Relaxed surfaces of Zn3Mn2O5 (Cmc21)

Miller indices refer to the conventional cell with roughly a = 16.4 Å, b = 5.7 Å, c = 5.3 Å. A slab's termination, or an adsorbate's site, needn't be the most stable one. Unless it was free, the lattice is the bulk crystal's, which may come from another functional.

A (100) slab with Mn8O8 beyond the crystal's formula (16 Mn, 28 O and 12 Zn atoms), relaxed in r2SCAN:
56
Lattice="5.646 0 0 0.1322 10.5381 0 0 0 24.3389" pbc="T T F"
O 3.993 1.98 7.119
O 4.06 7.249 7.119
O 1.945 4.404 7.317
O 2.011 9.673 7.317
Mn 3.49 0.147 7.371
Mn 3.556 5.416 7.371
Mn 2.22 2.503 7.508
Mn 2.286 7.772 7.508
Mn 4.72 2.67 8.849
Mn 1.004 5.248 8.82
Mn 4.787 7.939 8.849
Mn 1.07 10.517 8.82
O 4.687 4.71 8.901
O 4.753 9.979 8.901
O 0.968 2.037 8.967
O 1.034 7.306 8.967
Zn 3.724 0.037 10.57
O 3.773 2.021 10.565
Zn 1.912 2.677 10.598
O 1.928 4.651 10.575
Zn 3.79 5.306 10.57
O 3.839 7.29 10.565
Zn 1.978 7.946 10.598
O 1.994 9.92 10.575
Zn 0.907 0.033 12.169
O 0.936 2.016 12.169
Zn 4.72 2.671 12.169
O 4.75 4.656 12.169
Zn 0.973 5.302 12.169
O 1.002 7.285 12.169
Zn 4.786 7.94 12.169
O 4.816 9.925 12.169
Zn 1.912 2.677 13.741
Zn 1.978 7.946 13.741
Zn 3.724 0.037 13.769
O 3.773 2.021 13.774
O 1.928 4.651 13.764
Zn 3.79 5.306 13.769
O 3.839 7.29 13.774
O 1.994 9.92 13.764
O 0.968 2.037 15.372
O 4.687 4.71 15.438
O 1.034 7.306 15.372
O 4.753 9.979 15.438
Mn 4.72 2.67 15.49
Mn 1.004 5.248 15.519
Mn 4.787 7.939 15.49
Mn 1.07 10.517 15.519
Mn 2.22 2.503 16.831
Mn 2.286 7.772 16.831
Mn 3.49 0.147 16.968
O 1.945 4.404 17.022
Mn 3.556 5.416 16.968
O 2.011 9.673 17.022
O 3.993 1.98 17.22
O 4.06 7.249 17.22

A (100) slab with Mn16Zn2O16 beyond the crystal's formula (32 Mn, 56 O and 26 Zn atoms), relaxed in r2SCAN:
114
Lattice="5.646 0 0 0.2644 21.0762 0 0 0 27.612" pbc="T T F"
Zn 2.208 2.85 7.719
O 0.755 2.026 8.837
O 1.3 7.195 8.785
O 1.283 12.484 8.766
O 1.297 17.806 8.774
Mn 4.609 2.955 8.932
Mn 1.31 5.277 8.943
O 4.837 9.628 8.921
O 4.887 14.964 8.929
O 4.89 20.282 8.901
O 5.033 4.85 8.966
Mn 5.111 7.694 9.024
Mn 0.799 10.64 9.013
Mn 0.879 15.942 9.016
Mn 0.694 0.063 9.064
Mn 5.158 13.05 9.121
Mn 5.158 18.363 9.096
Mn 3.761 0.027 10.447
Mn 3.931 10.494 10.429
Mn 1.87 2.622 10.534
Mn 3.876 5.247 10.482
Mn 2.033 7.93 10.488
O 1.961 9.975 10.535
Mn 2.031 13.185 10.48
O 1.999 15.235 10.54
Mn 3.96 15.774 10.455
Mn 2.077 18.47 10.491
O 3.803 2.06 10.576
O 3.931 7.278 10.615
O 3.927 12.559 10.598
O 3.968 17.833 10.6
O 2.078 20.52 10.572
O 1.966 4.632 10.688
Zn 0.878 0.013 12.239
O 0.932 1.99 12.218
Zn 4.723 2.672 12.232
O 4.793 4.637 12.23
Zn 0.983 5.333 12.249
O 1.059 7.299 12.208
Zn 4.841 7.953 12.228
O 4.84 9.928 12.208
Zn 1.063 10.567 12.203
O 1.089 12.558 12.203
Zn 4.87 13.195 12.23
O 4.88 15.177 12.21
Zn 1.097 15.825 12.209
O 1.128 17.817 12.201
Zn 4.912 18.466 12.231
O 4.928 20.447 12.201
Zn 3.719 0.014 13.811
O 3.752 1.996 13.811
Zn 1.894 2.671 13.812
O 1.965 4.641 13.812
Zn 3.822 5.31 13.812
O 3.869 7.287 13.812
Zn 2.009 7.949 13.812
O 2.018 9.933 13.811
Zn 3.892 10.566 13.812
O 3.898 12.554 13.811
Zn 2.034 13.195 13.811
O 2.057 15.188 13.811
Zn 3.931 15.816 13.811
O 3.947 17.806 13.811
Zn 2.081 18.439 13.811
O 2.119 20.429 13.811
Zn 0.878 0.013 15.383
O 0.932 1.989 15.405
Zn 4.723 2.672 15.391
O 4.793 4.637 15.393
Zn 0.983 5.332 15.374
O 1.059 7.298 15.416
Zn 4.841 7.953 15.395
O 4.84 9.928 15.415
Zn 1.063 10.567 15.42
O 1.089 12.557 15.42
Zn 4.871 13.195 15.393
O 4.88 15.177 15.412
Zn 1.097 15.825 15.413
O 1.128 17.817 15.421
Zn 4.912 18.466 15.391
O 4.928 20.447 15.421
O 1.964 4.632 16.936
O 3.802 2.06 17.046
O 3.933 7.278 17.009
O 3.928 12.559 17.025
O 3.968 17.833 17.021
Mn 1.87 2.622 17.089
Mn 3.875 5.246 17.141
Mn 2.035 7.929 17.135
O 1.96 9.975 17.088
Mn 2.031 13.185 17.142
O 1.999 15.236 17.082
Mn 2.076 18.47 17.131
O 2.078 20.52 17.05
Mn 3.761 0.027 17.175
Mn 3.93 10.493 17.194
Mn 3.96 15.774 17.167
Mn 5.159 13.05 18.503
Mn 5.158 18.361 18.525
Mn 0.694 0.061 18.558
Mn 5.11 7.698 18.601
Mn 0.8 10.641 18.611
Mn 0.879 15.942 18.607
Mn 4.607 2.951 18.693
O 5.029 4.846 18.659
Mn 1.304 5.275 18.681
O 4.836 9.631 18.704
O 4.887 14.964 18.693
O 4.89 20.28 18.721
O 0.754 2.024 18.786
O 1.299 7.193 18.836
O 1.297 17.806 18.849
O 1.284 12.485 18.857
Zn 2.207 2.848 19.903

A (100) slab with Mn14ZnO11 beyond the crystal's formula (32 Mn, 56 O and 28 Zn atoms), relaxed in r2SCAN:
116
Lattice="5.646 0 0 0.2644 21.0762 0 0 0 27.6136" pbc="T T F"
Zn 3.18 0.139 7.673
Zn 2.179 2.654 7.766
O 1.357 7.112 8.775
O 1.278 12.479 8.774
O 1.194 17.75 8.842
O 4.926 20.451 8.759
Mn 0.886 0.096 8.923
O 0.63 2.067 8.937
Mn 4.513 3.003 8.934
Mn 1.36 5.173 8.891
O 4.886 9.572 8.924
O 4.896 14.997 8.897
O 5.051 4.872 8.983
Mn 5.17 7.623 9.017
Mn 0.817 10.623 9.015
Mn 0.979 15.836 9.042
Mn 5.102 18.481 9.027
Mn 5.15 13.067 9.097
Mn 3.968 10.465 10.408
Mn 3.752 0.046 10.51
Mn 1.834 2.65 10.55
Mn 3.878 5.25 10.488
Mn 2.055 7.902 10.454
O 1.997 9.96 10.524
Mn 2.06 13.16 10.478
Mn 4.01 15.783 10.453
Mn 2.082 18.474 10.473
O 3.763 2.061 10.611
O 3.96 7.278 10.614
O 3.956 12.538 10.594
O 2.069 15.211 10.583
O 3.994 17.858 10.568
O 2.058 20.522 10.577
O 1.974 4.65 10.71
Zn 0.88 0.027 12.245
O 0.911 1.991 12.237
Zn 4.71 2.693 12.24
O 4.8 4.649 12.238
Zn 0.985 5.356 12.25
O 1.086 7.319 12.203
Zn 4.864 7.961 12.221
O 4.869 9.938 12.203
Zn 1.098 10.552 12.193
O 1.117 12.55 12.201
Zn 4.898 13.179 12.222
O 4.916 15.173 12.205
Zn 1.131 15.819 12.222
O 1.15 17.812 12.196
Zn 4.931 18.443 12.226
O 4.931 20.433 12.197
Zn 3.717 0.018 13.812
O 3.738 1.989 13.812
Zn 1.886 2.692 13.812
O 1.971 4.655 13.811
Zn 3.824 5.33 13.811
O 3.895 7.305 13.811
Zn 2.033 7.959 13.811
O 2.051 9.944 13.811
Zn 3.927 10.566 13.812
O 3.93 12.56 13.812
Zn 2.059 13.178 13.812
O 2.092 15.178 13.812
Zn 3.965 15.796 13.813
O 3.967 17.796 13.812
Zn 2.098 18.433 13.812
O 2.122 20.421 13.813
Zn 0.88 0.027 15.38
O 0.911 1.991 15.387
Zn 4.71 2.692 15.384
O 4.8 4.649 15.385
Zn 0.985 5.357 15.372
O 1.086 7.32 15.418
Zn 4.864 7.961 15.401
O 4.869 9.938 15.42
Zn 1.098 10.552 15.429
O 1.117 12.55 15.423
Zn 4.898 13.179 15.403
O 4.916 15.173 15.42
Zn 1.131 15.819 15.403
O 1.149 17.811 15.428
Zn 4.93 18.443 15.398
O 4.931 20.433 15.428
O 1.973 4.651 16.913
O 3.763 2.062 17.013
O 3.961 7.278 17.007
O 3.957 12.537 17.031
O 2.069 15.21 17.042
O 2.057 20.523 17.049
Mn 3.75 0.047 17.115
Mn 1.834 2.652 17.074
Mn 3.878 5.251 17.134
O 1.998 9.96 17.098
Mn 2.061 13.159 17.146
O 3.994 17.857 17.056
Mn 2.055 7.901 17.167
Mn 3.969 10.465 17.216
Mn 4.009 15.783 17.173
Mn 2.082 18.475 17.151
Mn 5.15 13.068 18.529
O 5.049 4.876 18.641
Mn 5.169 7.622 18.605
Mn 0.819 10.619 18.609
Mn 0.978 15.837 18.581
Mn 5.1 18.484 18.597
Mn 0.885 0.099 18.702
O 0.629 2.07 18.686
Mn 4.512 3.006 18.688
Mn 1.359 5.175 18.733
O 4.886 9.571 18.699
O 4.896 14.997 18.728
O 1.358 7.114 18.848
O 1.278 12.475 18.85
O 1.191 17.751 18.78
O 4.925 20.454 18.866
Zn 2.178 2.658 19.858
Zn 3.18 0.145 19.952

A (100) slab with Zn12O8 beyond the crystal's formula (8 Mn, 28 O and 24 Zn atoms), relaxed in r2SCAN:
60
Lattice="5.646 0 0 0.1322 10.5381 0 0 0 25.7302" pbc="T T F"
O 3.609 1.874 7.272
O 3.675 7.143 7.272
Zn 3.257 0.052 7.52
Zn 3.323 5.321 7.52
Zn 2.187 3.106 7.553
Zn 2.254 8.375 7.553
Zn 1.031 5.223 8.617
Zn 1.097 10.492 8.617
O 0.99 1.962 8.69
Zn 4.777 2.583 8.661
O 4.814 4.601 8.692
O 1.056 7.231 8.69
Zn 4.843 7.852 8.661
O 4.88 9.87 8.692
O 3.811 1.959 10.331
Zn 1.946 2.596 10.344
O 1.975 4.595 10.314
Zn 3.857 5.246 10.337
O 3.877 7.228 10.331
Zn 2.012 7.865 10.344
O 2.041 9.864 10.314
Zn 3.923 10.515 10.337
O 1.029 1.996 11.966
Mn 4.748 2.587 12.028
O 4.746 4.64 11.975
Mn 1.06 5.213 12.029
O 1.095 7.265 11.966
Mn 4.814 7.856 12.028
O 4.812 9.909 11.975
Mn 1.126 10.482 12.029
Mn 1.925 2.587 13.703
Mn 3.883 5.213 13.702
Mn 1.991 7.856 13.703
Mn 3.949 10.482 13.702
O 3.852 1.996 13.765
O 1.923 4.64 13.755
O 3.918 7.265 13.765
O 1.989 9.909 13.755
O 0.988 1.959 15.399
Zn 4.769 2.596 15.386
O 4.798 4.595 15.416
Zn 1.034 5.246 15.393
O 1.054 7.228 15.399
Zn 4.835 7.865 15.386
O 4.864 9.864 15.416
Zn 1.1 10.515 15.393
O 3.813 1.962 17.04
O 1.99 4.601 17.038
O 3.879 7.231 17.04
O 2.057 9.87 17.038
Zn 1.954 2.583 17.069
Zn 3.854 5.223 17.113
Zn 2.02 7.852 17.069
Zn 3.92 10.492 17.113
Zn 0.434 0.052 18.21
Zn 5.011 3.106 18.177
Zn 0.5 5.321 18.21
Zn 5.077 8.375 18.177
O 0.786 1.874 18.458
O 0.852 7.143 18.458

A (100) slab with Zn12O4 beyond the crystal's formula (8 Mn, 24 O and 24 Zn atoms), relaxed in r2SCAN:
56
Lattice="5.646 0 0 0.1322 10.5381 0 0 0 25.7166" pbc="T T F"
Zn 2.567 1.979 7.6
Zn 3.163 4.613 7.593
Zn 2.634 7.248 7.6
Zn 3.229 9.882 7.593
Zn 0.947 0.078 8.627
Zn 4.723 2.711 8.628
Zn 1.013 5.347 8.627
Zn 4.789 7.98 8.628
O 0.907 2.081 8.743
O 4.827 4.716 8.736
O 0.973 7.35 8.743
O 4.893 9.985 8.736
Zn 3.778 0.129 10.333
O 3.769 2.102 10.315
Zn 1.894 2.765 10.337
O 1.966 4.738 10.313
Zn 3.844 5.398 10.333
O 3.835 7.371 10.315
Zn 1.96 8.034 10.337
O 2.032 10.007 10.313
Mn 0.971 0.102 12.018
O 1 2.152 11.974
Mn 4.719 2.74 12.007
O 4.726 4.79 11.978
Mn 1.037 5.371 12.018
O 1.066 7.421 11.974
Mn 4.785 8.009 12.007
O 4.792 10.059 11.978
Mn 3.794 0.102 13.698
O 3.823 2.152 13.742
Mn 1.896 2.74 13.709
O 1.903 4.79 13.738
Mn 3.86 5.371 13.698
O 3.889 7.421 13.742
Mn 1.962 8.009 13.709
O 1.969 10.059 13.738
Zn 0.955 0.129 15.384
O 0.946 2.102 15.402
Zn 4.717 2.765 15.38
O 4.789 4.738 15.404
Zn 1.021 5.398 15.384
O 1.012 7.371 15.402
Zn 4.783 8.034 15.38
O 4.855 10.007 15.404
O 3.73 2.081 16.974
O 2.004 4.716 16.98
O 3.796 7.35 16.974
O 2.07 9.985 16.98
Zn 3.77 0.078 17.09
Zn 1.9 2.711 17.089
Zn 3.836 5.347 17.09
Zn 1.966 7.98 17.089
Zn 5.39 1.979 18.116
Zn 0.34 4.613 18.124
Zn 5.457 7.248 18.116
Zn 0.406 9.882 18.124

A (100) slab with Mn4Zn2O6 beyond the crystal's formula (16 Mn, 36 O and 20 Zn atoms), relaxed in r2SCAN:
72
Lattice="5.646 0 0 0.1322 10.5381 0 0 0 27.6136" pbc="T T F"
O 3.835 1.949 7.165
O 1.889 4.607 7.177
O 3.901 7.218 7.165
O 1.955 9.876 7.177
Zn 3.492 0.142 7.397
Zn 2.184 2.791 7.385
Zn 3.558 5.411 7.397
Zn 2.25 8.06 7.385
O 1.064 2.013 8.773
Mn 4.797 2.581 8.81
O 4.672 4.621 8.786
Mn 0.948 5.252 8.835
O 1.13 7.282 8.773
Mn 4.864 7.85 8.81
O 4.738 9.89 8.786
Mn 1.014 10.521 8.835
Mn 1.926 2.61 10.533
Mn 3.834 5.249 10.519
Mn 1.992 7.879 10.533
Mn 3.9 10.518 10.519
O 3.853 2.025 10.564
O 1.876 4.66 10.554
O 3.919 7.294 10.564
O 1.942 9.929 10.554
O 0.96 1.97 12.214
Zn 4.75 2.627 12.212
O 4.776 4.606 12.212
Zn 0.99 5.259 12.209
O 1.027 7.239 12.214
Zn 4.816 7.896 12.212
O 4.842 9.875 12.212
Zn 1.056 10.528 12.209
O 3.783 1.973 13.807
Zn 1.92 2.624 13.807
O 1.954 4.607 13.807
Zn 3.819 5.259 13.807
O 3.849 7.242 13.807
Zn 1.986 7.893 13.807
O 2.02 9.876 13.807
Zn 3.885 10.528 13.807
O 0.96 1.97 15.4
Zn 4.75 2.627 15.402
O 4.776 4.606 15.402
Zn 0.99 5.259 15.404
O 1.027 7.239 15.4
Zn 4.816 7.896 15.402
O 4.842 9.875 15.402
Zn 1.056 10.528 15.404
O 3.853 2.025 17.049
O 3.919 7.294 17.049
Mn 1.926 2.61 17.08
O 1.876 4.66 17.059
Mn 3.834 5.249 17.094
Mn 1.992 7.879 17.08
O 1.942 9.929 17.059
Mn 3.9 10.518 17.094
O 1.064 2.013 18.841
Mn 4.797 2.581 18.804
O 4.672 4.621 18.828
Mn 0.948 5.252 18.779
O 1.13 7.282 18.841
Mn 4.864 7.85 18.804
O 4.738 9.89 18.828
Mn 1.014 10.521 18.779
Zn 3.492 0.142 20.216
Zn 2.184 2.791 20.228
Zn 3.558 5.411 20.216
Zn 2.25 8.06 20.228
O 3.835 1.949 20.449
O 1.889 4.607 20.436
O 3.901 7.218 20.449
O 1.955 9.876 20.436

A (100) slab (16 Mn, 40 O and 24 Zn atoms), relaxed in r2SCAN:
80
Lattice="5.646 0 0 0.1322 10.5381 0 0 0 29.1537" pbc="T T F"
O 3.945 2.026 7.172
O 4.011 7.295 7.172
Mn 3.563 0.161 7.31
O 1.933 4.516 7.29
Mn 3.629 5.43 7.31
O 1.999 9.785 7.29
Mn 2.116 2.58 7.361
Mn 2.182 7.849 7.361
Zn 4.78 2.664 8.816
O 4.746 4.638 8.83
Zn 0.969 5.233 8.816
Zn 4.846 7.933 8.816
O 4.812 9.907 8.83
Zn 1.035 10.502 8.816
O 0.963 1.956 8.872
O 1.029 7.225 8.872
O 3.783 1.995 10.421
O 3.849 7.264 10.421
Zn 3.737 0.008 10.452
Zn 1.916 2.639 10.479
O 1.938 4.621 10.458
Zn 3.803 5.277 10.452
Zn 1.982 7.908 10.479
O 2.005 9.89 10.458
Zn 0.909 0.012 12.039
Zn 4.732 2.644 12.025
O 4.763 4.624 12.041
Zn 0.975 5.281 12.039
Zn 4.798 7.913 12.025
O 4.829 9.893 12.041
O 0.944 1.99 12.058
O 1.01 7.259 12.058
O 3.813 2.036 13.662
O 1.879 4.675 13.686
O 3.879 7.305 13.662
O 1.946 9.944 13.686
Mn 1.889 2.628 13.762
Mn 3.834 5.256 13.752
Mn 1.955 7.897 13.762
Mn 3.9 10.525 13.752
Mn 4.712 2.628 15.392
Mn 1.011 5.256 15.401
Mn 4.778 7.897 15.392
Mn 1.077 10.525 15.401
O 0.99 2.036 15.491
O 4.703 4.675 15.468
O 1.056 7.305 15.491
O 4.769 9.944 15.468
Zn 3.732 0.012 17.114
O 3.767 1.99 17.095
Zn 1.909 2.644 17.129
O 1.94 4.624 17.112
Zn 3.798 5.281 17.114
O 3.833 7.259 17.095
Zn 1.975 7.913 17.129
O 2.006 9.893 17.112
Zn 0.914 0.008 18.701
O 0.96 1.995 18.733
Zn 4.739 2.639 18.674
O 4.761 4.621 18.696
Zn 0.98 5.277 18.701
O 1.026 7.264 18.733
Zn 4.805 7.908 18.674
O 4.828 9.89 18.696
O 3.786 1.956 20.282
Zn 1.957 2.664 20.338
O 1.923 4.638 20.324
Zn 3.792 5.233 20.337
O 3.852 7.225 20.282
Zn 2.023 7.933 20.338
O 1.989 9.907 20.324
Zn 3.858 10.502 20.337
Mn 0.74 0.161 21.843
Mn 4.939 2.58 21.793
Mn 0.806 5.43 21.843
Mn 5.005 7.849 21.793
O 4.756 4.516 21.864
O 4.822 9.785 21.864
O 1.122 2.026 21.981
O 1.188 7.295 21.981

A (100) slab with Mn6Zn5O3 beyond the crystal's formula (16 Mn, 28 O and 20 Zn atoms), relaxed in r2SCAN:
64
Lattice="5.646 0 0 0.1322 10.5381 0 0 0 27.6136" pbc="T T F"
Zn 2.573 2.032 7.58
Zn 3.182 4.674 7.585
Zn 2.639 7.302 7.58
Zn 3.248 9.943 7.585
O 0.954 2.072 8.826
Mn 4.748 2.679 8.824
O 4.802 4.687 8.843
O 1.02 7.341 8.826
Mn 4.815 7.948 8.824
O 4.868 9.956 8.843
Mn 0.956 0.063 8.874
Mn 1.022 5.332 8.874
Mn 3.781 0.091 10.493
Mn 1.946 2.722 10.5
Mn 3.847 5.36 10.493
Mn 2.012 7.991 10.5
O 3.871 2.135 10.575
O 1.897 4.765 10.578
O 3.937 7.404 10.575
O 1.963 10.034 10.578
Zn 0.929 0.124 12.225
O 0.992 2.102 12.199
Zn 4.781 2.758 12.22
O 4.783 4.737 12.199
Zn 0.995 5.393 12.225
O 1.058 7.371 12.199
Zn 4.847 8.027 12.22
O 4.849 10.006 12.199
Zn 3.767 0.117 13.807
O 3.81 2.1 13.807
Zn 1.945 2.75 13.807
O 1.968 4.734 13.807
Zn 3.833 5.386 13.807
O 3.876 7.369 13.807
Zn 2.011 8.019 13.807
O 2.034 10.003 13.807
Zn 0.929 0.124 15.388
O 0.992 2.102 15.414
Zn 4.781 2.758 15.393
O 4.783 4.737 15.414
Zn 0.995 5.393 15.388
O 1.058 7.371 15.414
Zn 4.847 8.027 15.393
O 4.849 10.006 15.414
O 3.871 2.135 17.038
O 1.897 4.765 17.035
O 3.937 7.404 17.038
O 1.963 10.034 17.035
Mn 3.781 0.091 17.12
Mn 1.946 2.722 17.114
Mn 3.847 5.36 17.12
Mn 2.012 7.991 17.114
Mn 0.956 0.063 18.74
Mn 1.022 5.332 18.74
O 0.954 2.072 18.788
Mn 4.748 2.679 18.79
O 4.802 4.687 18.77
O 1.02 7.341 18.788
Mn 4.815 7.948 18.79
O 4.868 9.956 18.77
Zn 2.573 2.032 20.034
Zn 3.182 4.674 20.029
Zn 2.639 7.302 20.034
Zn 3.248 9.943 20.029

A (100) slab with Mn10ZnO beyond the crystal's formula (32 Mn, 56 O and 34 Zn atoms), relaxed in r2SCAN:
122
Lattice="5.646 0 0 0.2644 21.0762 0 0 0 27.6136" pbc="T T F"
Zn 2.548 13.191 7.631
Zn 3.413 15.618 7.622
Zn 2.634 18.018 7.595
Zn 3.249 20.483 7.635
Zn 2.438 1.968 7.719
Mn 4.6 2.88 8.818
O 1.253 7.248 8.781
O 1.054 12.543 8.761
Mn 4.825 13.176 8.812
O 4.954 15.205 8.844
Mn 4.859 18.409 8.83
Mn 0.802 0.049 8.932
O 0.767 2.043 8.875
O 4.927 4.809 8.878
Mn 1.158 5.31 8.949
O 4.855 9.737 8.865
Mn 1.187 15.819 8.905
O 1.081 17.836 8.864
O 4.873 20.411 8.86
Mn 5.075 7.789 8.998
Mn 0.936 10.555 9.001
Mn 3.985 10.546 10.416
Mn 3.729 0.114 10.513
Mn 1.919 2.668 10.476
Mn 3.907 5.274 10.478
Mn 2.04 7.95 10.468
Mn 2.072 13.152 10.501
Mn 3.961 15.813 10.518
Mn 2.109 18.497 10.527
O 3.849 2.124 10.61
O 1.972 4.688 10.636
O 3.942 7.328 10.597
O 2.028 10.016 10.557
O 4.002 12.614 10.574
O 2.018 15.204 10.601
O 4.015 17.856 10.599
O 2.048 20.531 10.581
Zn 0.888 0.088 12.236
O 0.992 2.053 12.209
Zn 4.784 2.73 12.233
O 4.833 4.698 12.227
Zn 1.034 5.362 12.236
O 1.087 7.341 12.2
Zn 4.864 7.974 12.216
O 4.875 9.96 12.195
Zn 1.093 10.58 12.221
O 1.127 12.572 12.2
Zn 4.912 13.213 12.222
O 4.905 15.199 12.211
Zn 1.11 15.865 12.234
O 1.15 17.843 12.209
Zn 4.94 18.515 12.221
O 4.942 20.49 12.198
Zn 3.733 0.074 13.811
O 3.809 2.046 13.812
Zn 1.949 2.716 13.812
O 2.008 4.695 13.812
Zn 3.868 5.351 13.812
O 3.902 7.335 13.812
Zn 2.035 7.964 13.812
O 2.061 9.955 13.811
Zn 3.934 10.583 13.811
O 3.942 12.575 13.81
Zn 2.079 13.216 13.81
O 2.089 15.204 13.81
Zn 3.952 15.861 13.81
O 3.974 17.845 13.81
Zn 2.109 18.502 13.81
O 2.132 20.482 13.811
Zn 0.889 0.088 15.386
O 0.992 2.053 15.414
Zn 4.784 2.73 15.39
O 4.833 4.698 15.397
Zn 1.034 5.362 15.389
O 1.087 7.341 15.424
Zn 4.864 7.975 15.407
O 4.875 9.96 15.428
Zn 1.093 10.581 15.401
O 1.127 12.573 15.421
Zn 4.911 13.213 15.398
O 4.905 15.199 15.41
Zn 1.11 15.866 15.386
O 1.15 17.843 15.412
Zn 4.94 18.515 15.399
O 4.942 20.49 15.424
O 3.849 2.123 17.014
O 1.972 4.69 16.99
O 3.941 7.329 17.027
O 4.001 12.615 17.046
O 2.018 15.205 17.019
O 4.015 17.857 17.021
O 2.048 20.531 17.041
Mn 3.729 0.113 17.109
Mn 1.92 2.669 17.146
Mn 3.908 5.275 17.146
O 2.027 10.018 17.065
Mn 2.071 13.153 17.12
Mn 3.96 15.814 17.102
Mn 2.109 18.497 17.093
Mn 2.04 7.952 17.154
Mn 3.984 10.548 17.205
Mn 5.075 7.793 18.625
Mn 0.935 10.556 18.622
Mn 0.804 0.048 18.691
O 0.769 2.042 18.749
O 4.926 4.808 18.748
Mn 1.155 5.316 18.675
Mn 1.186 15.819 18.715
Mn 4.602 2.88 18.804
O 1.252 7.253 18.843
O 4.853 9.74 18.758
Mn 4.823 13.178 18.808
O 4.953 15.207 18.777
O 1.081 17.837 18.757
Mn 4.859 18.409 18.79
O 4.874 20.411 18.762
O 1.052 12.545 18.859
Zn 2.439 1.968 19.905
Zn 2.546 13.195 19.989
Zn 3.413 15.621 19.998
Zn 2.633 18.021 20.025
Zn 3.252 20.484 19.987

A (100) slab with Mn12Zn2O6 beyond the crystal's formula (32 Mn, 56 O and 32 Zn atoms), relaxed in r2SCAN:
120
Lattice="5.646 0 0 0.2644 21.0762 0 0 0 27.6136" pbc="T T F"
Zn 3.52 15.773 7.633
Zn 2.633 18.179 7.591
Zn 3.301 20.61 7.639
Zn 2.409 2.066 7.728
Mn 4.592 2.891 8.847
O 1.226 7.225 8.786
O 4.807 9.75 8.833
O 5.017 15.201 8.798
O 1.104 17.826 8.829
Mn 4.881 18.418 8.81
Mn 0.841 0.047 8.931
O 0.753 2.043 8.893
O 4.937 4.809 8.887
Mn 1.177 5.287 8.941
O 1.079 12.455 8.863
Mn 1.274 15.796 8.859
O 4.905 20.428 8.856
Mn 5.056 7.806 8.982
Mn 0.913 10.529 9.045
Mn 4.992 13.214 8.995
Mn 3.978 10.514 10.432
Mn 2.028 13.192 10.442
Mn 3.731 0.092 10.517
Mn 1.913 2.665 10.496
Mn 3.907 5.277 10.479
Mn 2.026 7.929 10.466
Mn 3.992 15.798 10.499
Mn 2.122 18.46 10.522
O 3.838 2.102 10.615
O 1.974 4.682 10.645
O 3.938 7.326 10.596
O 2.03 9.976 10.586
O 3.944 12.592 10.572
O 2.048 15.248 10.605
O 4.042 17.845 10.582
O 2.055 20.498 10.587
Zn 0.893 0.065 12.236
O 0.983 2.03 12.214
Zn 4.778 2.718 12.236
O 4.828 4.682 12.228
Zn 1.027 5.354 12.241
O 1.079 7.325 12.206
Zn 4.861 7.968 12.219
O 4.88 9.954 12.205
Zn 1.097 10.593 12.22
O 1.114 12.581 12.195
Zn 4.891 13.188 12.217
O 4.91 15.186 12.202
Zn 1.117 15.851 12.237
O 1.159 17.833 12.208
Zn 4.947 18.496 12.22
O 4.945 20.47 12.199
Zn 3.737 0.057 13.811
O 3.802 2.028 13.811
Zn 1.943 2.7 13.811
O 2.004 4.675 13.812
Zn 3.861 5.344 13.812
O 3.893 7.325 13.812
Zn 2.027 7.967 13.811
O 2.058 9.954 13.812
Zn 3.928 10.576 13.811
O 3.927 12.572 13.812
Zn 2.057 13.204 13.811
O 2.094 15.198 13.811
Zn 3.958 15.837 13.811
O 3.985 17.825 13.811
Zn 2.119 18.483 13.811
O 2.137 20.462 13.811
Zn 0.893 0.065 15.386
O 0.982 2.03 15.409
Zn 4.778 2.717 15.387
O 4.828 4.682 15.396
Zn 1.027 5.353 15.383
O 1.079 7.325 15.417
Zn 4.861 7.968 15.404
O 4.879 9.954 15.419
Zn 1.097 10.593 15.403
O 1.114 12.581 15.428
Zn 4.892 13.189 15.406
O 4.91 15.187 15.421
Zn 1.117 15.851 15.386
O 1.159 17.833 15.414
Zn 4.947 18.496 15.402
O 4.945 20.47 15.423
O 3.838 2.101 17.008
O 1.974 4.683 16.979
O 3.939 7.326 17.027
O 2.03 9.976 17.038
O 2.048 15.249 17.018
O 4.042 17.846 17.041
O 2.056 20.498 17.035
Mn 3.732 0.091 17.106
Mn 1.913 2.665 17.127
Mn 3.907 5.277 17.145
O 3.944 12.593 17.052
Mn 3.993 15.798 17.123
Mn 2.122 18.46 17.1
Mn 2.026 7.929 17.157
Mn 3.978 10.515 17.19
Mn 2.029 13.192 17.181
Mn 5.055 7.807 18.641
Mn 0.913 10.531 18.579
Mn 4.994 13.213 18.628
Mn 0.842 0.046 18.692
O 0.753 2.043 18.73
O 4.937 4.809 18.737
Mn 1.176 5.288 18.682
Mn 4.593 2.891 18.775
O 1.225 7.226 18.837
O 4.806 9.751 18.79
O 1.082 12.456 18.762
O 5.016 15.2 18.825
Mn 1.272 15.796 18.764
O 1.104 17.827 18.793
Mn 4.88 18.419 18.812
O 4.905 20.429 18.767
Zn 2.409 2.066 19.895
Zn 3.519 15.775 19.989
Zn 2.632 18.181 20.03
Zn 3.302 20.611 19.984
